Relaxed structures: I4mm BaSrTi2O6(110) [perovskite (100)] on Fd-3m Si(100)

1 cell of BaSrTi2O6(110) on 2 of Si(100), with [1-1-1] along [001]; the film is strained by −2.6% and −3.1% in the plane and +3.8% along its normal. The learned potential PET-MAD placed the film on the substrate, for up to three pairs of terminations. DFT then relaxed up to 6 Å on each side of the interface, with the rest of the substrate held and the rest of the film rigid, and the same atoms of each slab alone.

The strained slab of I4mm BaSrTi2O6(110) [perovskite (100)] alone (5 Ba, 30 O, 5 Sr and 10 Ti atoms), relaxed in r2SCAN+rVV10:
50
Lattice="3.8403 3.8403 0 -3.8403 3.8403 0 0 0 32" pbc="T T F"
O -0.006 3.793 6.908
O -1.942 5.731 6.901
O 1.937 5.731 6.916
O -0.006 7.663 6.902
Ti -1.983 3.862 7.019
Ti 1.859 3.858 7.02
Sr -0.043 1.921 8.773
O -1.951 3.837 8.906
O 1.89 3.827 8.907
Ba -0.036 5.757 8.853
Ti -1.963 3.836 10.939
O -0.028 3.804 10.913
Ti 1.879 3.836 10.938
O 3.812 3.867 10.912
O -1.905 5.756 10.947
O 1.859 5.756 10.93
Ba -0.036 1.916 12.921
O -1.954 3.83 12.92
O 1.889 3.844 12.92
Sr -0.042 5.75 12.921
Ti -1.969 3.839 14.97
O -0.02 3.836 14.965
Ti 1.871 3.839 14.969
O 3.82 3.837 14.972
O -1.924 5.753 14.956
O 1.914 5.753 14.979
Sr -0.042 1.909 17.017
O -1.951 3.844 17.015
O 1.887 3.83 17.015
Ba -0.036 5.757 17.016
Ti -1.97 3.839 19.065
O -0.02 3.837 19.067
Ti 1.871 3.839 19.065
O 3.82 3.836 19.06
O -1.926 5.753 19.075
O 1.917 5.753 19.052
Ba -0.034 1.916 21.035
Sr -0.04 5.756 21.032
O -1.953 3.829 21.052
O 1.894 3.839 21.052
O 1.898 1.914 23.092
Ti -1.959 3.835 23.118
O -0.029 3.839 23.092
Ti 1.881 3.837 23.117
O 3.811 3.829 23.097
O 1.89 5.754 23.098
Sr -0.033 1.917 24.819
O -1.948 3.833 25.055
O 1.887 3.833 25.055
Ba -0.034 5.756 25.111

The interface (5 Ba, 4 H, 30 O, 34 Si, 5 Sr and 10 Ti atoms), relaxed in r2SCAN+rVV10:
88
Lattice="3.8403 3.8403 0 -3.8403 3.8403 0 0 0 57.6" pbc="T T F"
H -1.918 5.5 7.274
H 1.923 5.5 7.274
H -1.926 3.691 8.424
H 1.915 3.691 8.424
Si -1.92 2.223 8.648
Si 1.92 2.223 8.648
Si -0.001 1.895 9.939
Si -0.001 5.736 9.939
Si 0 3.818 11.296
Si 0 7.658 11.296
Si -1.921 3.842 12.652
Si 1.92 3.842 12.652
Si -1.92 1.92 14.006
Si 1.92 1.92 14.006
Si 0 1.92 15.364
Si 0 5.76 15.364
Si 0 0 16.722
Si 0 3.84 16.722
Si -1.92 3.84 18.079
Si 1.92 3.84 18.079
Si -1.92 1.92 19.437
Si 1.92 1.92 19.437
Si 0 1.92 20.795
Si 0 5.76 20.795
Si 0 0 22.153
Si 0 3.84 22.153
Si -1.92 3.84 23.51
Si 1.92 3.84 23.51
Si -1.92 1.92 24.868
Si 1.92 1.92 24.868
Si 0 1.915 26.178
Si 0 5.752 26.266
Si 0.001 0.054 27.573
Si 0 3.775 27.576
Si -1.918 3.808 28.934
Si 1.919 3.808 28.934
Si -1.286 5.721 30.149
Si 1.288 5.72 30.149
O -1.837 5.797 31.742
O 1.84 5.794 31.742
Ba 0.003 0.165 32.158
Sr 0.004 3.866 32.389
O 0.003 2.002 34.032
O -1.911 3.912 34.027
O 1.919 3.912 34.034
O 0.003 5.834 34.055
Ti -1.934 1.994 34.273
Ti 1.939 1.992 34.273
O -1.915 1.994 36.129
O 1.918 1.983 36.129
Ba 0.003 3.908 36.245
Sr -0.002 0.073 36.317
Ti -1.933 1.993 38.222
O 0.016 1.991 38.225
Ti 1.907 1.993 38.222
O -1.89 3.907 38.232
O 1.953 3.907 38.209
O 0.016 5.83 38.217
Ba 0 0.07 40.269
O -1.917 1.984 40.267
O 1.926 1.998 40.267
Sr -0.006 3.903 40.269
Ti -1.933 1.993 42.318
O 0.016 1.99 42.312
Ti 1.907 1.993 42.317
O -1.888 3.907 42.304
O 1.95 3.907 42.327
O 0.016 5.831 42.32
Sr -0.006 0.063 44.364
O -1.915 1.998 44.363
O 1.923 1.984 44.362
Ba 0 3.91 44.364
Ti -1.929 1.988 46.341
Ti 1.91 1.987 46.341
O 0.01 1.984 46.362
O -1.905 3.909 46.371
O 1.936 3.91 46.353
O 0.01 5.836 46.359
Ba -0.002 0.07 48.414
O -1.914 1.981 48.371
O 1.927 1.993 48.372
Sr -0.01 3.912 48.488
Ti -1.951 2.001 50.258
Ti 1.888 2.005 50.258
O 0.039 1.991 50.387
O -1.863 3.893 50.376
O 1.946 3.893 50.392
O 0.039 5.796 50.384

The strained slab of I4mm BaSrTi2O6(110) [perovskite (100)] alone (5 Ba, 30 O, 5 Sr and 10 Ti atoms), relaxed in r2SCAN+rVV10:
50
Lattice="3.8403 3.8403 0 -3.8403 3.8403 0 0 0 32" pbc="T T F"
Ba 0.004 0.073 6.885
O -1.915 1.993 6.94
O 1.925 1.996 6.94
Sr 0.005 3.913 7.179
Ti -1.917 1.994 8.881
O 0.006 1.985 8.907
Ti 1.922 1.992 8.881
O -1.912 3.915 8.903
O 1.928 3.915 8.91
O 0.006 5.846 8.909
O -1.912 1.999 10.942
O 1.923 1.988 10.942
Sr -0.002 0.075 10.964
Ba 0.004 3.916 10.962
Ti -1.933 1.999 12.937
O 0.016 1.996 12.94
Ti 1.908 1.999 12.938
O -1.889 3.913 12.947
O 1.953 3.913 12.924
O 0.016 5.836 12.932
Ba 0.001 0.076 14.984
O -1.917 1.99 14.983
O 1.926 2.004 14.983
Sr -0.006 3.909 14.985
Ti -1.933 1.999 17.033
O 0.016 1.996 17.028
Ti 1.907 1.999 17.032
O -1.887 3.913 17.019
O 1.951 3.913 17.043
O 0.016 5.837 17.035
Sr -0.006 0.069 19.08
O -1.914 2.003 19.078
O 1.923 1.99 19.078
Ba 0.001 3.916 19.079
Ti -1.929 1.994 21.056
O 0.011 1.99 21.077
Ti 1.911 1.993 21.057
O -1.904 3.915 21.086
O 1.937 3.915 21.068
O 0.011 5.842 21.075
Ba -0.001 0.076 23.13
O -1.913 1.987 23.087
O 1.927 1.999 23.087
Sr -0.009 3.918 23.203
Ti -1.951 2.007 24.973
Ti 1.889 2.011 24.974
O 0.039 1.996 25.102
O -1.863 3.899 25.091
O 1.947 3.899 25.107
O 0.039 5.802 25.1
